Relaxed structures: P63/mmc Ti3Al(10-10) on P-31m BaSb2O6(11-20)

2 cells of Ti3Al(10-10) on 1 of BaSb2O6(11-20), with [1-210] along [0001]; the film is strained by +0.3% and −0.5% in the plane and +0.1% along its normal. The learned potential PET-MAD placed the film on the substrate, for up to three pairs of terminations. DFT then relaxed up to 6 Å on each side of the interface, with the rest of the substrate held and the rest of the film rigid, and the same atoms of each slab alone.

The interface (12 Al, 7 Ba, 42 O, 14 Sb and 36 Ti atoms), relaxed in r2SCAN+rVV10:
111
Lattice="5.7583 0 0 0 9.2031 0 0 0 46.08" pbc="T T F"
O 3.975 1.765 6.547
O 3.968 7.436 6.544
O 4.524 4.601 7.364
Ba 5.619 9.2 7.572
Sb 3.295 3.063 7.673
O 2.006 4.6 7.745
Sb 3.294 6.137 7.673
O 1.864 1.932 8.611
O 1.864 7.271 8.61
O 4.148 2.797 9.42
O 4.148 6.406 9.417
O 3.994 0 9.666
Ba 0.183 4.601 10.092
Sb 2.878 1.539 10.302
Sb 2.878 7.663 10.301
O 1.72 -0.001 10.839
O 1.754 2.828 11.325
O 1.754 6.376 11.325
O 4 1.768 11.945
O 4 7.435 11.945
O 4 4.602 12.352
Ba 0 0 12.966
Sb 2.879 3.068 12.966
Sb 2.879 6.135 12.966
O 1.758 4.602 13.581
O 1.758 1.768 13.987
O 1.758 7.435 13.987
O 4 2.833 14.602
O 4 6.37 14.602
O 4 0 15.008
Sb 2.879 1.534 15.623
Ba 0 4.602 15.623
Sb 2.879 7.669 15.623
O 1.758 0 16.238
O 1.758 2.833 16.644
O 1.758 6.37 16.644
O 4 1.768 17.259
O 4 7.435 17.259
O 4 4.602 17.665
Ba 0 0 18.28
Sb 2.879 3.068 18.28
Sb 2.879 6.135 18.28
O 1.758 4.602 18.895
O 1.802 1.733 19.274
O 1.804 7.472 19.275
O 4.007 2.85 19.921
O 4.008 6.359 19.922
O 4.063 0.003 20.422
Sb 2.884 1.561 20.944
Sb 2.886 7.647 20.943
Ba 5.735 4.601 21.032
O 1.8 0 21.531
O 1.684 2.739 21.949
O 1.694 6.463 21.95
O 3.987 1.828 22.607
O 3.99 7.388 22.605
O 3.598 4.606 23.134
Ba 5.727 0.012 23.272
Sb 2.785 2.912 23.793
Sb 2.787 6.302 23.79
O 0.09 1.385 25.563
O 0.089 7.835 25.555
O 1.482 4.614 26.005
Ti 1.544 2.575 26.145
Ti 1.543 6.65 26.14
Ti 4.396 2.272 26.411
Ti 4.395 6.956 26.413
Ti 0.158 0.007 27.002
Al 2.952 0.013 27.09
Al 3.06 4.614 27.119
Ti 0.025 4.614 27.293
Ti 2.877 2.327 28.723
Ti 2.873 6.902 28.722
Al 0.052 2.319 28.801
Al 0.052 6.911 28.8
Ti 4.411 0.013 29.505
Ti 1.459 0.014 29.615
Ti 4.372 4.616 29.627
Ti 1.435 4.614 29.671
Ti 1.418 2.313 31.289
Ti 4.354 2.319 31.289
Ti 1.418 6.915 31.289
Ti 4.354 6.92 31.289
Al 0.006 0.014 32.098
Ti 2.885 0.016 32.135
Al 0.006 4.615 32.098
Ti 2.885 4.618 32.135
Ti 0.008 2.315 33.725
Ti 0.008 6.917 33.725
Al 2.888 2.316 33.76
Al 2.888 6.918 33.76
Ti 1.471 0.021 34.571
Ti 4.296 0.01 34.569
Ti 1.471 4.622 34.571
Ti 4.296 4.612 34.569
Ti 1.47 2.319 36.269
Ti 4.306 2.316 36.271
Ti 1.47 6.92 36.269
Ti 4.306 6.918 36.271
Al 2.886 0.015 37.032
Al 2.886 4.617 37.032
Ti 0.008 0.019 37.124
Ti 0.008 4.62 37.124
Ti 2.888 2.312 38.644
Ti 2.888 6.914 38.644
Al 0.009 2.316 38.766
Al 0.009 6.918 38.766
Ti 1.515 0.015 39.425
Ti 4.26 0.016 39.424
Ti 1.515 4.616 39.425
Ti 4.26 4.618 39.424

The strained slab of P63/mmc Ti3Al(10-10) alone (12 Al and 36 Ti atoms), relaxed in r2SCAN+rVV10:
48
Lattice="5.7583 0 0 0 9.2031 0 0 0 26.88" pbc="T T F"
Ti 1.533 2.307 6.915
Ti 4.576 2.306 6.916
Ti 1.533 6.908 6.915
Ti 4.576 6.907 6.916
Al 3.055 0.006 7.56
Al 3.055 4.607 7.56
Ti 0.176 0.006 7.747
Ti 0.176 4.608 7.747
Ti 3.054 2.308 9.203
Ti 3.054 6.909 9.203
Al 0.175 2.307 9.313
Al 0.175 6.908 9.313
Ti 1.583 0.005 10.099
Ti 4.526 0.006 10.098
Ti 1.583 4.607 10.099
Ti 4.526 4.608 10.098
Ti 1.587 2.304 11.8
Ti 4.523 2.309 11.8
Ti 1.587 6.905 11.8
Ti 4.523 6.911 11.8
Al 0.175 0.004 12.609
Ti 3.054 0.007 12.645
Al 0.175 4.606 12.609
Ti 3.054 4.608 12.645
Ti 0.177 2.306 14.235
Ti 0.177 6.907 14.235
Al 3.057 2.307 14.271
Al 3.057 6.908 14.271
Ti 1.64 0.011 15.082
Ti 4.465 0 15.079
Ti 1.64 4.612 15.082
Ti 4.465 4.602 15.079
Ti 1.639 2.309 16.78
Ti 4.474 2.307 16.782
Ti 1.639 6.911 16.78
Ti 4.474 6.908 16.782
Al 3.055 0.006 17.542
Al 3.055 4.608 17.542
Ti 0.177 0.009 17.635
Ti 0.177 4.611 17.635
Ti 3.057 2.303 19.154
Ti 3.057 6.904 19.154
Al 0.178 2.307 19.276
Al 0.178 6.908 19.276
Ti 1.684 0.005 19.936
Ti 4.429 0.007 19.934
Ti 1.684 4.607 19.936
Ti 4.429 4.609 19.934

The interface (12 Al, 7 Ba, 42 O, 14 Sb and 36 Ti atoms), relaxed in r2SCAN+rVV10:
111
Lattice="5.7583 0 0 0 9.2031 0 0 0 48" pbc="T T F"
O 3.975 1.765 7.406
O 3.968 7.436 7.403
O 4.524 4.601 8.223
Ba 5.619 9.2 8.431
Sb 3.295 3.063 8.532
Sb 3.294 6.137 8.532
O 2.006 4.6 8.604
O 1.864 1.932 9.47
O 1.864 7.271 9.469
O 4.148 2.797 10.279
O 4.148 6.406 10.277
O 3.994 0 10.525
Ba 0.183 4.601 10.951
Sb 2.878 1.539 11.162
Sb 2.878 7.663 11.16
O 1.72 -0.001 11.698
O 1.754 2.828 12.185
O 1.754 6.376 12.184
O 4 1.768 12.805
O 4 7.435 12.805
O 4 4.602 13.211
Ba 0 0 13.826
Sb 2.879 3.068 13.826
Sb 2.879 6.135 13.826
O 1.758 4.602 14.44
O 1.758 1.768 14.847
O 1.758 7.435 14.847
O 4 2.833 15.461
O 4 6.37 15.461
O 4 0 15.868
Sb 2.879 1.534 16.482
Ba 0 4.602 16.482
Sb 2.879 7.669 16.482
O 1.758 0 17.097
O 1.758 2.833 17.503
O 1.758 6.37 17.503
O 4 1.768 18.118
O 4 7.435 18.118
O 4 4.602 18.524
Ba 0 0 19.139
Sb 2.879 3.068 19.139
Sb 2.879 6.135 19.139
O 1.758 4.602 19.754
O 1.803 1.738 20.154
O 1.804 7.465 20.154
O 4.013 2.849 20.778
O 4.014 6.356 20.777
O 4.072 0.001 21.269
Sb 2.907 1.557 21.806
Sb 2.907 7.648 21.806
Ba 5.746 4.602 21.885
O 1.826 0.001 22.415
O 1.724 2.744 22.834
O 1.726 6.459 22.833
O 4.034 1.831 23.452
O 4.035 7.376 23.452
O 3.724 4.603 23.985
Ba 5.746 0.004 24.171
Sb 2.833 2.936 24.626
Sb 2.834 6.271 24.625
O 0.127 1.422 26.473
O 0.127 7.792 26.473
Ti 1.661 2.526 27.02
O 1.705 4.607 27.012
Ti 1.661 6.688 27.02
Al 4.455 2.339 27.283
Al 4.455 6.875 27.283
Ti 0.155 0.006 27.803
Ti 3.268 4.607 28.151
Ti 2.963 0.006 28.257
Ti 0.299 4.607 28.36
Ti 3.1 2.33 29.736
Ti 3.1 6.885 29.736
Ti 0.212 2.303 29.82
Ti 0.212 6.911 29.82
Al 4.544 0.006 30.572
Ti 1.71 0.006 30.693
Ti 1.643 4.607 30.731
Al 4.537 4.607 30.665
Al 1.664 2.307 32.295
Ti 4.542 2.306 32.259
Al 1.664 6.909 32.295
Ti 4.542 6.908 32.259
Ti 0.247 0.011 33.106
Ti 3.072 0.001 33.103
Ti 0.247 4.613 33.106
Ti 3.072 4.602 33.103
Ti 0.251 2.309 34.799
Ti 3.073 2.304 34.8
Ti 0.251 6.911 34.799
Ti 3.073 6.905 34.8
Al 1.662 0.004 35.608
Ti 4.54 0.007 35.645
Al 1.662 4.606 35.608
Ti 4.54 4.608 35.645
Ti 1.664 2.306 37.228
Ti 1.664 6.908 37.228
Al 4.542 2.307 37.256
Al 4.542 6.909 37.256
Ti 0.216 0.007 38.084
Ti 3.101 0.005 38.09
Ti 0.216 4.608 38.084
Ti 3.101 4.607 38.09
Ti 0.212 2.312 39.72
Ti 3.14 2.306 39.725
Ti 0.212 6.913 39.72
Ti 3.14 6.908 39.725
Al 4.546 0.008 40.542
Al 4.546 4.61 40.542
Ti 1.666 0.007 40.582
Ti 1.666 4.608 40.582

The strained slab of P63/mmc Ti3Al(10-10) alone (12 Al and 36 Ti atoms), relaxed in r2SCAN+rVV10:
48
Lattice="5.7583 0 0 0 9.2031 0 0 0 26.88" pbc="T T F"
Ti 1.807 2.312 6.786
Al 4.693 2.312 6.837
Ti 1.807 6.914 6.786
Al 4.693 6.913 6.837
Ti 3.257 0.011 7.644
Ti 3.257 4.613 7.644
Ti 0.385 0.011 7.651
Ti 0.385 4.612 7.651
Ti 0.354 2.311 9.336
Ti 3.259 2.312 9.331
Ti 0.354 6.912 9.336
Ti 3.259 6.913 9.331
Al 4.69 0.011 10.1
Al 4.69 4.612 10.1
Ti 1.811 0.011 10.177
Ti 1.811 4.612 10.176
Al 1.812 2.312 11.786
Ti 4.69 2.311 11.75
Al 1.812 6.913 11.786
Ti 4.69 6.912 11.75
Ti 0.395 0.016 12.596
Ti 3.22 0.005 12.594
Ti 0.395 4.617 12.596
Ti 3.22 4.607 12.594
Ti 0.398 2.314 14.29
Ti 3.221 2.308 14.29
Ti 0.398 6.916 14.29
Ti 3.221 6.91 14.29
Al 1.809 0.009 15.099
Ti 4.688 0.011 15.136
Al 1.809 4.611 15.099
Ti 4.688 4.613 15.136
Ti 1.812 2.311 16.719
Al 4.689 2.312 16.747
Ti 1.812 6.912 16.719
Al 4.689 6.914 16.747
Ti 0.364 0.011 17.575
Ti 3.248 0.01 17.581
Ti 0.364 4.613 17.575
Ti 3.248 4.612 17.581
Ti 0.359 2.316 19.211
Ti 3.288 2.311 19.216
Ti 0.359 6.918 19.211
Ti 3.288 6.912 19.216
Al 4.694 0.013 20.033
Al 4.694 4.614 20.033
Ti 1.813 0.011 20.073
Ti 1.813 4.613 20.073
